Relaxed structures from a DFT study of the reaction Al-O + H2 → Al-H + H-O of one molecule with one Al-O bond in amorphous Al2O3

They can include metastable forms, forms that only their symmetry keeps from distorting, and reference structures, such as a clean host or a free molecule. Many lattices were held, and may come from another functional. Learned potentials proposed many of the starting structures, and made any amorphous part.

A cell of the film with the gas or its products, at a minimum along the reaction's path (44 Al, 2 H and 66 O atoms), relaxed in r2SCAN+rVV10:
112
Lattice="10.3617 -0.0377 0.2703 -0.0327 10.7038 -0.0019 0.276 0.0016 10.5799" pbc="T T T"
Al 4.698 2.185 0.466
Al 5.414 4.872 0.466
O 2.333 10.147 0.524
O 5.324 0.477 0.603
O 3.891 3.872 0.61
Al 1.854 7.456 0.724
O 9.794 9.819 0.786
O 9.507 5.284 0.907
Al 7.864 6.001 0.908
Al 4.504 7.814 1.083
O 1.912 5.846 1.428
O 4.953 6.191 1.545
H 7.394 9.913 1.506
O 6.82 4.517 1.582
Al 2.247 4.087 1.692
O 0.297 7.693 1.669
O 10.128 1.42 1.819
H 6.999 9.383 1.874
O 7.37 1.591 1.986
O 2.418 2.096 2.064
Al 0.202 5.859 2.054
O 2.91 8.258 2.085
Al 2.718 10.036 2.158
Al 5.918 0.552 2.294
O 5.196 2.379 2.259
O 7.538 7.021 2.329
Al 10.156 9.252 2.465
O 0.668 4.21 2.702
Al 1.002 1.407 2.77
Al 6.806 3.256 2.799
O 5.164 8.316 2.812
O 4.109 0.202 2.87
Al 8.803 1.707 2.907
O 1.135 10.33 2.911
Al 5.9 6.63 3.085
Al 3.727 2.296 3.229
O 3.261 4.025 3.323
O 8.549 3.346 3.443
O 8.964 8.905 3.71
Al 3.579 7.844 3.771
O 6.381 -0.009 3.951
O 9.754 6.152 3.966
Al 8.243 7.273 4.019
O 4.525 6.392 4.223
O 8.921 0.638 4.258
O 0.472 2.121 4.311
Al 10.076 3.794 4.43
O 7.083 5.955 4.423
O 2.161 6.8 4.369
O 6.174 3.41 4.546
Al 3.184 5.284 4.512
Al 4.7 10.584 4.605
O 4.119 1.67 4.844
O 3.322 9.356 4.76
Al 7.84 9.964 4.77
Al 0.57 6.46 4.998
O 7.141 8.363 5.268
Al 7.213 4.582 5.434
O 1.039 4.799 5.557
Al 9.947 0.814 5.745
Al 4.865 3.031 5.72
O 8.875 4.055 5.87
O 0.75 10.262 5.922
O 3.804 4.467 5.978
Al 2.482 9.904 6.219
O 5.199 10.046 6.304
O 10.14 7.399 6.393
O 8.476 10.547 6.488
Al 6.046 8.418 6.664
O 6.221 4.716 6.903
Al 0.274 8.828 6.948
O 2.938 0.695 7.084
O 10.334 1.975 7.146
O 5.281 2.246 7.239
Al 1.563 4.729 7.278
Al 4.505 5.549 7.309
O 4.889 7.256 7.275
O 2.059 8.664 7.389
Al 9.347 3.449 7.457
Al 4.875 0.537 7.595
Al 1.542 1.674 7.657
O 2.666 5.97 7.839
O 2.275 3.245 7.936
O 7.146 8.547 8.103
O 7.856 2.987 8.201
Al 8.115 10.174 8.212
Al 6.115 3.502 8.261
O 6.47 0.274 8.535
O 10.367 4.502 8.501
O 9.697 9.231 8.602
Al 2.705 7.558 8.659
O 4.628 4.469 8.779
O 4.118 10.136 8.894
O 1.204 0.872 9.222
Al 3.208 3.569 9.504
Al 7.086 7.516 9.537
Al 2.843 0.332 9.703
O 8.594 0.499 9.694
O 1.218 7.679 9.715
O 3.743 1.861 9.772
Al 7.915 2.128 9.764
Al 5.618 10.093 9.828
O 6.84 5.826 10.024
O 6.317 2.914 10.075
O 3.616 7.5 10.231
Al 10.034 8.468 10.189
Al 10.453 4.115 10.324
O 9.497 2.651 10.356
O 8.63 7.456 10.374
O 1.748 3.811 10.507
O 5.995 8.538 10.525
Al 10.129 0.838 10.662

A cell of the film with the gas or its products, at a minimum along the reaction's path (44 Al, 2 H and 66 O atoms), relaxed in r2SCAN+rVV10:
112
Lattice="10.3617 -0.0377 0.2703 -0.0327 10.7038 -0.0019 0.276 0.0016 10.5799" pbc="T T T"
Al 5.435 4.83 0.412
Al 4.683 2.2 0.494
O 2.345 10.084 0.508
O 5.322 0.54 0.552
O 3.873 3.875 0.614
Al 1.84 7.484 0.714
O 9.811 9.84 0.784
O 9.51 5.3 0.901
Al 7.899 6.057 0.875
Al 4.476 7.772 0.957
O 1.91 5.871 1.425
O 4.92 6.183 1.431
Al 2.248 4.109 1.677
O 6.737 4.623 1.733
O 0.325 7.719 1.692
O 10.171 1.44 1.81
O 7.404 1.663 1.918
H 6.834 9.753 1.888
O 2.457 2.037 2.057
Al 0.202 5.878 2.06
O 3.01 8.249 2.076
Al 2.762 10.042 2.146
Al 6.067 0.439 2.226
O 5.213 2.39 2.264
O 7.566 7.016 2.314
H 6.027 8.905 2.538
Al 10.151 9.273 2.466
O 0.668 4.22 2.691
O 4.209 0.117 2.844
Al 1.026 1.392 2.78
Al 6.797 3.231 2.822
O 5.302 8.222 2.765
Al 8.825 1.721 2.871
O 1.172 10.316 2.902
Al 5.96 6.37 2.96
Al 3.752 2.308 3.213
O 3.235 4.014 3.31
O 8.555 3.34 3.463
O 8.978 8.906 3.721
Al 3.589 7.819 3.776
O 9.756 6.169 3.97
Al 8.215 7.293 4.013
O 6.424 0.132 4.051
O 4.526 6.338 4.071
O 8.997 0.634 4.208
O 0.521 2.136 4.319
Al 10.094 3.792 4.434
O 7.094 5.936 4.417
O 2.182 6.813 4.397
Al 3.174 5.272 4.497
O 6.176 3.408 4.568
Al 4.732 10.639 4.606
O 3.378 9.338 4.744
O 4.089 1.679 4.832
Al 7.864 10.002 4.754
Al 0.572 6.473 4.998
O 7.131 8.397 5.238
Al 7.231 4.573 5.446
O 1.058 4.805 5.536
Al 9.988 0.825 5.723
Al 4.857 3.026 5.716
O 8.89 4.04 5.888
O 0.787 10.263 5.885
O 3.831 4.487 5.962
Al 2.524 9.902 6.203
O 5.178 10.061 6.314
O 10.155 7.396 6.415
O 8.508 10.575 6.463
Al 6.054 8.447 6.645
O 6.249 4.734 6.921
Al 0.284 8.855 6.922
O 2.948 0.7 7.076
O 10.353 1.968 7.152
O 5.271 2.268 7.249
O 4.915 7.256 7.217
Al 1.558 4.729 7.266
Al 4.52 5.56 7.303
O 2.066 8.676 7.376
Al 9.342 3.422 7.478
Al 4.873 0.552 7.603
Al 1.563 1.677 7.664
O 2.665 5.972 7.817
O 2.291 3.257 7.927
O 7.168 8.568 8.076
O 7.851 2.974 8.235
Al 8.13 10.214 8.192
Al 6.125 3.518 8.263
O 6.487 0.297 8.514
O 10.37 4.498 8.496
Al 2.647 7.552 8.639
O 9.714 9.277 8.576
O 4.643 4.5 8.796
O 4.136 10.158 8.899
O 1.224 0.883 9.235
Al 3.212 3.582 9.503
Al 7.104 7.524 9.502
Al 2.862 0.336 9.724
O 8.604 0.523 9.688
O 1.184 7.684 9.707
O 3.744 1.879 9.769
Al 7.903 2.141 9.824
Al 5.647 10.122 9.822
O 6.906 5.818 10.027
O 6.322 3.009 10.132
O 3.576 7.497 10.179
Al 10.029 8.521 10.165
Al 10.457 4.13 10.319
O 8.64 7.496 10.349
O 9.5 2.672 10.37
O 1.749 3.829 10.502
O 5.977 8.529 10.47
Al 10.138 0.853 10.663

A cell of the film after the reaction (44 Al, 2 H and 66 O atoms), relaxed in r2SCAN+rVV10:
112
Lattice="10.3617 -0.0377 0.2703 -0.0327 10.7038 -0.0019 0.276 0.0016 10.5799" pbc="T T T"
Al 5.443 4.853 0.449
Al 4.685 2.205 0.529
O 2.246 9.901 0.493
O 5.35 0.558 0.555
O 3.854 3.93 0.638
Al 1.808 7.728 0.685
Al 4.375 7.726 0.783
O 9.745 9.893 0.794
O 9.491 5.36 0.881
Al 7.867 6.087 0.9
O 1.902 6.059 1.388
O 4.976 6.275 1.437
Al 2.242 4.354 1.62
O 6.728 4.605 1.734
O 0.275 7.793 1.654
O 10.212 1.476 1.826
O 7.394 1.637 1.941
H 6.811 9.632 1.882
Al 0.178 5.993 2.028
O 3.165 8.308 2.046
Al 2.793 10.176 2.141
Al 6.117 0.332 2.231
O 2.577 1.499 2.175
O 5.178 2.423 2.273
O 7.539 7.002 2.355
Al 10.096 9.309 2.474
O 0.659 4.327 2.628
Al 6.775 3.21 2.824
H 5.934 8.816 2.8
O 4.37 10.617 2.824
Al 0.997 1.282 2.857
Al 8.834 1.734 2.866
O 1.142 10.215 2.926
Al 5.928 6.381 3.05
Al 3.733 2.28 3.227
O 3.067 3.916 3.253
O 5.412 8.157 3.332
O 8.556 3.352 3.445
O 8.942 8.915 3.715
Al 3.617 7.786 3.781
O 4.409 6.155 3.999
O 9.736 6.207 3.969
O 6.502 0.13 4.089
Al 8.181 7.315 4.054
O 9.079 0.633 4.188
O 0.544 2.194 4.316
Al 10.095 3.839 4.375
O 2.148 6.835 4.357
Al 3.021 5.189 4.493
O 7.061 5.952 4.475
O 6.185 3.383 4.57
Al 4.79 10.54 4.587
O 3.339 9.337 4.748
O 4.126 1.618 4.809
Al 7.911 10.012 4.79
Al 0.558 6.519 4.989
Al 7.224 4.559 5.449
O 7.267 8.398 5.357
O 1.106 4.826 5.478
Al 9.989 0.879 5.742
Al 4.862 2.982 5.712
O 8.905 4.06 5.874
O 3.778 4.41 5.939
O 0.758 10.299 5.898
Al 2.496 9.915 6.174
O 5.189 10.016 6.318
O 10.156 7.398 6.448
O 8.504 10.66 6.474
Al 6.08 8.42 6.653
O 6.209 4.684 6.9
Al 0.254 8.882 6.927
O 2.939 0.696 7.069
O 10.362 2.003 7.165
Al 1.563 4.695 7.234
O 4.951 7.202 7.156
O 5.243 2.243 7.263
Al 4.496 5.528 7.255
O 2.035 8.695 7.357
Al 9.33 3.444 7.474
Al 4.853 0.521 7.582
Al 1.56 1.658 7.684
O 2.64 5.969 7.75
O 2.271 3.24 7.962
O 7.147 8.597 8.109
O 7.838 3.01 8.244
Al 8.108 10.257 8.19
Al 6.09 3.506 8.264
O 6.471 0.312 8.503
O 10.372 4.515 8.478
Al 2.532 7.522 8.588
O 9.675 9.315 8.573
O 4.601 4.483 8.773
O 4.12 10.198 8.932
O 1.21 0.88 9.262
Al 3.195 3.575 9.521
Al 7.078 7.537 9.509
O 8.59 0.576 9.682
O 1.113 7.738 9.678
Al 2.824 0.296 9.787
Al 7.894 2.187 9.835
Al 5.651 10.15 9.821
O 3.663 1.873 9.898
O 6.887 5.828 10.026
O 6.293 3.024 10.136
O 3.505 7.478 10.073
Al 9.965 8.572 10.173
Al 10.444 4.182 10.318
O 9.491 2.716 10.396
O 8.589 7.541 10.383
O 1.746 3.911 10.522
O 5.925 8.539 10.458
Al 10.116 0.894 10.678

A cell of the film after the gas was taken out (44 Al and 66 O atoms), relaxed in r2SCAN+rVV10:
110
Lattice="10.3617 -0.0377 0.2703 -0.0327 10.7038 -0.0019 0.276 0.0016 10.5799" pbc="T T T"
Al 4.704 2.189 0.459
Al 5.402 4.892 0.476
O 2.325 10.15 0.524
O 5.326 0.472 0.617
O 3.894 3.873 0.61
Al 1.869 7.459 0.722
O 9.779 9.814 0.778
O 9.508 5.276 0.909
Al 7.865 5.993 0.908
Al 4.524 7.834 1.101
O 1.915 5.847 1.421
O 6.814 4.506 1.571
O 4.948 6.201 1.561
Al 2.244 4.087 1.692
O 0.302 7.696 1.66
O 10.12 1.413 1.814
O 7.355 1.563 1.987
Al 0.205 5.864 2.048
O 2.408 2.103 2.065
O 2.912 8.262 2.088
Al 2.705 10.035 2.159
Al 5.872 0.59 2.311
O 5.186 2.386 2.265
O 7.536 7.009 2.326
Al 10.144 9.251 2.45
O 0.667 4.214 2.701
Al 0.993 1.405 2.764
Al 6.807 3.257 2.798
O 5.159 8.324 2.832
O 4.084 0.214 2.878
Al 8.792 1.689 2.898
O 1.122 10.327 2.908
Al 5.899 6.643 3.097
Al 3.711 2.297 3.236
O 3.257 4.028 3.326
O 8.548 3.333 3.426
O 8.949 8.909 3.691
Al 3.577 7.844 3.776
O 6.341 10.666 3.918
O 9.755 6.158 3.959
Al 8.244 7.273 4.008
O 4.524 6.394 4.236
O 8.909 0.64 4.263
O 0.468 2.117 4.307
Al 10.07 3.784 4.418
O 7.084 5.958 4.426
O 2.159 6.8 4.365
O 6.179 3.41 4.546
Al 3.181 5.285 4.518
Al 4.698 10.573 4.606
O 4.127 1.669 4.845
O 3.32 9.355 4.768
Al 7.835 9.956 4.759
Al 0.568 6.456 4.994
O 7.142 8.36 5.274
Al 7.212 4.587 5.436
O 1.044 4.802 5.56
Al 9.942 0.811 5.745
Al 4.869 3.033 5.721
O 8.877 4.056 5.858
O 0.75 10.264 5.927
O 3.805 4.466 5.981
Al 2.481 9.907 6.223
O 5.21 10.051 6.303
O 10.141 7.401 6.386
O 8.474 10.54 6.484
Al 6.046 8.418 6.669
O 6.221 4.722 6.904
Al 0.278 8.823 6.948
O 2.943 0.693 7.092
O 10.335 1.976 7.142
O 5.285 2.247 7.239
Al 1.567 4.731 7.281
Al 4.505 5.55 7.312
O 4.878 7.263 7.282
Al 9.353 3.454 7.449
O 2.064 8.664 7.389
Al 4.882 0.537 7.599
Al 1.542 1.673 7.657
O 2.671 5.97 7.846
O 2.276 3.243 7.936
O 7.136 8.551 8.115
O 7.86 2.997 8.191
Al 8.12 10.169 8.209
Al 6.117 3.504 8.262
O 6.476 0.282 8.54
O 10.37 4.502 8.5
O 9.697 9.218 8.6
Al 2.728 7.564 8.658
O 4.628 4.467 8.779
O 4.131 10.133 8.901
O 1.205 0.868 9.22
Al 3.208 3.567 9.503
Al 7.095 7.525 9.555
Al 2.846 0.328 9.7
O 8.606 0.5 9.672
Al 7.918 2.122 9.744
O 1.238 7.686 9.714
O 3.745 1.858 9.774
Al 5.634 10.095 9.835
O 6.826 5.837 10.031
O 6.321 2.898 10.063
O 3.641 7.515 10.236
Al 10.044 8.458 10.188
Al 10.453 4.111 10.323
O 9.494 2.649 10.353
O 8.649 7.432 10.365
O 1.749 3.808 10.506
O 6.036 8.562 10.566
Al 10.125 0.83 10.656

A cell of the film with the gas or its products, at a minimum along the reaction's path (44 Al, 2 H and 66 O atoms), relaxed in r2SCAN+rVV10:
112
Lattice="10.3617 -0.0377 0.2703 -0.0327 10.7038 -0.0019 0.276 0.0016 10.5799" pbc="T T T"
Al 4.835 2.182 0.455
Al 5.306 5.143 0.546
O 2.329 10.033 0.533
O 5.115 0.392 0.574
O 3.971 3.937 0.625
O 9.78 9.729 0.727
Al 1.877 7.492 0.792
Al 4.57 8.041 0.891
O 9.464 5.287 0.967
Al 7.811 6.029 0.991
O 6.744 4.587 1.474
O 1.973 5.852 1.487
O 7.488 0.638 1.581
O 5.09 6.543 1.591
Al 2.284 4.054 1.693
O 10.135 1.335 1.75
O 0.365 7.679 1.809
Al 0.25 5.807 2.039
O 2.446 2.127 2.095
Al 5.931 0.038 2.167
O 5.391 2.371 2.214
O 3.014 8.304 2.196
O 5.535 8.947 2.205
Al 2.71 10.09 2.184
Al 10.131 9.262 2.452
Al 8.595 1.399 2.608
O 0.638 4.077 2.588
O 7.577 6.818 2.647
Al 0.962 1.452 2.73
Al 6.656 3.492 2.81
O 4.047 0.302 2.93
O 1.113 10.35 2.894
O 8.353 3.079 3.093
Al 5.983 7.469 3.112
Al 3.861 2.272 3.167
O 3.425 4.072 3.231
O 8.948 8.856 3.714
O 9.816 5.879 3.946
Al 3.178 7.872 3.918
O 6.355 0.166 3.951
O 8.921 0.606 4.131
Al 9.805 3.606 4.117
O 4.601 6.823 4.1
Al 8.493 7.184 4.208
O 0.411 2.134 4.264
Al 3.562 5.365 4.358
O 6.122 3.846 4.474
O 2.165 6.53 4.462
Al 4.725 0.041 4.632
Al 7.766 9.983 4.62
O 4.254 1.839 4.842
O 6.672 8.464 4.778
O 3.231 9.409 4.757
Al 0.537 6.209 5.071
O 7.625 6.309 5.41
O 8.766 3.758 5.627
Al 7.258 4.696 5.589
Al 9.914 0.83 5.657
Al 4.953 3.2 5.775
O 3.805 4.6 5.911
O 0.722 10.296 5.894
O 0.662 4.759 6.027
O 10.12 7.552 5.962
Al 2.436 9.938 6.248
O 5.12 10.049 6.261
O 8.449 10.429 6.331
Al 5.961 8.348 6.452
Al 0.199 8.82 6.783
O 6.094 4.611 6.893
O 2.924 0.751 6.997
O 10.342 1.957 7.107
O 5.295 2.251 7.234
O 4.819 7.234 7.16
Al 9.501 3.556 7.267
O 1.971 8.627 7.345
Al 4.435 5.548 7.363
Al 4.835 0.56 7.527
H 8.413 6.341 7.517
Al 1.507 4.743 7.551
Al 1.528 1.678 7.652
O 7.156 8.444 7.824
O 2.289 3.235 7.99
O 2.653 5.98 7.964
Al 8.08 10.075 8.049
O 7.959 3.129 8.094
H 8.62 5.987 8.152
Al 6.143 3.484 8.299
O 6.484 0.225 8.412
O 9.622 9.013 8.487
O 10.329 4.444 8.696
Al 2.618 7.6 8.69
O 4.605 4.436 8.781
O 4.059 10.219 8.844
O 1.227 0.844 9.222
Al 7.094 7.464 9.336
O 8.735 0.466 9.373
Al 8.013 2.069 9.526
Al 3.223 3.56 9.552
Al 5.6 10.163 9.718
Al 2.85 0.367 9.798
O 1.176 7.639 9.784
O 3.731 1.893 9.884
O 6.4 2.7 9.941
O 6.707 5.847 9.931
Al 9.97 8.405 10.129
O 3.587 7.574 10.239
O 6.006 8.566 10.2
O 9.438 2.561 10.43
Al 10.395 4.022 10.449
O 8.53 7.44 10.432
O 1.753 3.825 10.549
Al 10.079 0.75 10.607

A cell of the film with the gas or its products, at a minimum along the reaction's path (44 Al, 2 H and 66 O atoms), relaxed in r2SCAN+rVV10:
112
Lattice="10.3617 -0.0377 0.2703 -0.0327 10.7038 -0.0019 0.276 0.0016 10.5799" pbc="T T T"
O 1.477 3.786 0.042
Al 5.297 5.045 0.351
Al 4.843 2.165 0.53
O 2.403 10.052 0.532
O 5.149 0.379 0.612
O 3.948 3.883 0.696
O 9.859 9.762 0.695
Al 1.827 7.443 0.756
Al 4.462 8.055 0.799
Al 7.802 5.987 0.945
O 9.453 5.282 1
O 4.962 6.481 1.372
O 6.676 4.612 1.488
O 1.939 5.845 1.508
O 7.51 0.516 1.623
O 0.338 7.697 1.739
O 10.143 1.304 1.799
Al 2.267 4.053 1.754
O 2.452 2.12 2.139
Al 0.207 5.847 2.089
O 2.988 8.274 2.183
O 5.478 8.842 2.175
Al 2.748 10.067 2.185
Al 5.923 10.624 2.189
O 5.414 2.383 2.277
Al 10.155 9.28 2.403
Al 8.575 1.363 2.619
O 7.474 6.792 2.641
O 0.62 4.152 2.688
Al 1.001 1.368 2.754
Al 5.791 7.205 2.795
Al 6.665 3.534 2.858
O 1.15 10.293 2.893
O 4.068 0.284 2.95
O 8.364 3.065 3.008
Al 3.875 2.281 3.206
O 3.403 4.072 3.293
O 8.93 8.963 3.62
O 9.761 6.114 3.934
Al 3.168 7.881 3.919
O 6.357 0.032 3.967
O 4.576 6.78 4.027
Al 9.817 3.436 4.09
Al 8.356 7.349 4.144
O 8.899 0.719 4.218
O 0.526 2.08 4.278
Al 3.484 5.367 4.418
O 2.13 6.582 4.515
O 6.233 3.857 4.569
Al 4.737 0.044 4.652
Al 7.834 10.04 4.704
O 3.251 9.408 4.782
O 4.316 1.848 4.869
Al 0.457 6.273 5.086
O 6.992 8.474 5.073
O 7.649 6.224 5.379
O 8.831 3.527 5.549
Al 9.924 0.94 5.743
Al 4.992 3.24 5.803
Al 7.425 4.561 5.827
O 0.717 10.338 5.897
O 3.815 4.62 5.956
O 0.652 4.83 6.051
O 10.014 7.57 6.071
H 8.012 6.596 6.21
Al 2.419 9.976 6.247
O 5.134 10.079 6.289
O 8.503 10.512 6.413
Al 6 8.447 6.556
Al 0.172 8.882 6.799
O 2.923 0.78 7.01
O 6.06 4.598 6.954
O 10.38 2.067 7.157
H 8.487 5.157 7.226
O 4.901 7.243 7.16
O 5.249 2.29 7.296
Al 9.445 3.733 7.304
O 1.954 8.657 7.336
Al 4.466 5.575 7.411
Al 4.82 0.593 7.547
Al 1.521 4.764 7.562
Al 1.552 1.754 7.68
O 7.228 8.45 7.896
O 2.367 3.288 8.037
O 2.692 5.997 7.953
O 7.926 3.012 8.093
Al 8.114 10.119 8.106
Al 6.161 3.463 8.349
O 6.491 0.241 8.428
O 9.647 9.073 8.529
Al 2.549 7.607 8.66
O 10.392 4.459 8.767
O 4.068 10.234 8.846
O 4.68 4.549 8.967
O 1.251 0.897 9.244
Al 7.127 7.495 9.396
O 8.728 0.474 9.451
Al 8.02 2.074 9.575
Al 3.236 3.564 9.633
O 1.125 7.58 9.748
Al 5.603 10.186 9.729
Al 2.866 0.39 9.795
O 3.779 1.892 9.895
O 6.857 5.832 9.927
O 6.409 2.739 10.021
Al 9.975 8.421 10.144
O 3.507 7.596 10.184
O 5.953 8.561 10.174
O 9.44 2.571 10.484
Al 10.412 4.027 10.489
O 8.528 7.504 10.509
Al 10.11 0.777 10.622

A cell of the film after the reaction (44 Al, 2 H and 66 O atoms), relaxed in r2SCAN+rVV10:
112
Lattice="10.3617 -0.0377 0.2703 -0.0327 10.7038 -0.0019 0.276 0.0016 10.5799" pbc="T T T"
Al 5.314 5.038 0.372
Al 4.866 2.163 0.526
O 2.427 10.053 0.532
O 5.169 0.382 0.616
O 3.961 3.876 0.694
O 9.869 9.766 0.706
Al 1.808 7.433 0.773
Al 4.427 8.062 0.797
Al 7.823 6.016 0.946
O 9.462 5.29 1.006
O 4.925 6.479 1.35
O 1.932 5.841 1.522
O 6.671 4.654 1.557
O 7.515 0.485 1.654
O 10.139 1.312 1.809
Al 2.272 4.051 1.753
O 0.33 7.685 1.776
O 2.455 2.114 2.133
Al 0.195 5.843 2.113
O 2.969 8.269 2.192
O 5.442 8.833 2.178
Al 2.746 10.064 2.189
Al 5.92 10.602 2.2
O 5.418 2.374 2.277
Al 10.144 9.273 2.419
O 7.519 6.927 2.536
Al 8.573 1.355 2.633
O 0.628 4.152 2.69
Al 5.808 7.182 2.734
Al 1.004 1.367 2.756
Al 6.663 3.518 2.888
O 1.148 10.293 2.893
O 4.073 0.273 2.953
O 8.369 3.063 2.997
Al 3.878 2.262 3.205
O 3.411 4.059 3.289
O 8.941 8.963 3.657
Al 3.19 7.876 3.923
O 9.713 6.066 3.974
O 4.602 6.763 4.008
O 6.32 10.673 3.984
Al 9.816 3.434 4.075
O 8.89 0.729 4.238
Al 8.349 7.341 4.177
O 0.531 2.084 4.275
Al 3.484 5.356 4.41
O 2.139 6.577 4.512
O 6.234 3.688 4.612
Al 4.732 0.027 4.665
Al 7.854 10.031 4.73
O 3.267 9.397 4.807
O 4.266 1.812 4.882
O 7.302 6.057 4.955
Al 0.456 6.281 5.094
O 7.062 8.441 5.166
H 6.468 6.456 5.251
O 8.851 3.515 5.539
Al 9.928 0.967 5.75
Al 4.972 3.2 5.803
Al 7.441 4.544 5.821
O 3.826 4.614 5.949
O 0.727 10.364 5.894
O 10.014 7.603 6.02
O 0.666 4.839 6.06
Al 2.418 9.983 6.263
O 5.155 10.1 6.313
O 8.519 10.527 6.435
Al 6.038 8.507 6.618
O 2.928 0.78 7.043
O 6.076 4.627 6.951
Al 10.509 8.869 7.041
H 8.508 5.242 7.059
O 4.981 7.217 7.08
O 10.39 2.092 7.166
O 5.253 2.307 7.314
Al 9.473 3.782 7.278
O 1.935 8.662 7.34
Al 4.484 5.579 7.399
Al 4.828 0.612 7.573
Al 1.542 4.781 7.566
Al 1.555 1.765 7.695
O 2.713 6.026 7.933
O 2.374 3.301 8.042
O 7.221 8.52 7.964
O 7.949 3.085 8.093
Al 8.128 10.154 8.132
Al 6.171 3.499 8.347
O 6.501 0.286 8.454
O 9.665 9.111 8.524
Al 2.505 7.613 8.674
O 10.398 4.505 8.761
O 4.088 10.222 8.853
O 4.684 4.563 8.96
O 1.264 0.908 9.261
Al 7.125 7.498 9.411
O 8.739 0.508 9.468
Al 8.046 2.119 9.563
Al 3.256 3.566 9.634
Al 5.624 10.184 9.737
Al 2.884 0.389 9.794
O 1.099 7.57 9.766
O 3.804 1.891 9.881
O 6.873 5.829 9.95
O 6.432 2.777 10.029
Al 9.972 8.446 10.132
O 3.477 7.6 10.183
O 5.937 8.55 10.19
O 9.464 2.596 10.481
Al 10.428 4.054 10.483
O 8.546 7.509 10.473
Al 10.122 0.793 10.637
O 1.768 3.798 10.614

A cell of the film after the gas was taken out (44 Al and 66 O atoms), relaxed in r2SCAN+rVV10:
110
Lattice="10.3617 -0.0377 0.2703 -0.0327 10.7038 -0.0019 0.276 0.0016 10.5799" pbc="T T T"
Al 4.833 2.185 0.438
Al 5.344 5.164 0.44
O 2.293 10.021 0.538
O 5.117 0.391 0.579
O 3.996 3.96 0.578
O 9.726 9.679 0.729
Al 1.882 7.512 0.802
Al 4.585 8.033 0.899
O 9.542 5.298 1.045
Al 7.937 6.05 1.191
O 6.822 4.625 1.351
O 2.023 5.874 1.508
O 5.209 6.546 1.534
O 7.501 0.638 1.593
Al 2.324 4.069 1.679
O 10.136 1.3 1.759
O 0.396 7.687 1.859
O 2.472 2.132 2.088
Al 0.326 5.817 2.108
Al 5.947 0.027 2.166
O 5.417 2.415 2.182
O 3.054 8.316 2.193
O 5.574 8.938 2.208
Al 2.72 10.104 2.181
Al 10.141 9.274 2.462
Al 8.596 1.42 2.62
O 0.695 4.082 2.618
Al 0.981 1.472 2.727
Al 6.679 3.557 2.746
O 7.626 6.775 2.801
O 4.066 0.31 2.925
O 1.126 10.363 2.904
O 8.373 3.121 3.048
Al 6.032 7.49 3.143
Al 3.896 2.294 3.154
O 3.461 4.088 3.198
O 8.956 8.89 3.724
Al 3.194 7.88 3.92
O 6.351 0.142 3.952
O 9.838 5.857 3.991
Al 9.816 3.63 4.115
O 4.617 6.828 4.062
O 8.879 0.66 4.171
O 0.412 2.141 4.259
Al 3.587 5.366 4.34
O 6.14 3.933 4.408
Al 8.557 7.237 4.384
O 2.182 6.535 4.469
Al 4.724 0.057 4.637
Al 7.767 9.997 4.63
O 4.295 1.865 4.824
O 6.719 8.434 4.789
O 3.218 9.416 4.76
Al 0.562 6.218 5.101
O 8.759 3.746 5.609
Al 7.274 4.726 5.578
O 7.712 6.334 5.596
Al 9.9 0.857 5.666
Al 4.993 3.229 5.772
O 3.784 4.591 5.886
O 10.111 7.601 5.89
O 0.709 10.324 5.923
O 0.631 4.78 6.072
O 5.129 10.032 6.25
Al 2.42 9.928 6.257
O 8.465 10.38 6.348
Al 5.97 8.313 6.451
O 6.061 4.57 6.83
O 2.919 0.747 6.988
O 10.31 1.974 7.109
O 4.782 7.215 7.086
Al 10.507 8.806 7.05
O 5.332 2.223 7.206
Al 9.489 3.592 7.262
Al 4.406 5.535 7.346
O 1.92 8.62 7.353
Al 4.841 0.55 7.515
Al 1.495 1.649 7.642
Al 1.474 4.748 7.596
O 7.142 8.401 7.832
O 2.208 3.213 8.009
O 2.629 5.984 7.97
O 7.954 3.163 8.09
Al 8.051 10.045 8.064
Al 6.131 3.51 8.288
O 6.472 0.191 8.408
O 9.576 8.953 8.509
O 4.514 4.33 8.671
O 10.282 4.497 8.727
Al 2.574 7.596 8.704
O 4.045 10.215 8.841
O 1.2 0.807 9.213
Al 7.004 7.401 9.319
O 8.723 0.469 9.362
Al 8.022 2.089 9.506
Al 3.193 3.525 9.536
O 6.428 5.787 9.581
Al 5.582 10.158 9.72
Al 2.827 0.348 9.794
O 1.14 7.612 9.813
O 3.702 1.872 9.907
O 6.395 2.692 9.918
Al 9.906 8.332 10.148
O 3.575 7.594 10.24
O 6.004 8.568 10.204
O 9.44 2.56 10.439
Al 10.392 4.032 10.471
O 8.448 7.312 10.453
Al 10.053 0.721 10.611
O 1.753 3.838 10.56
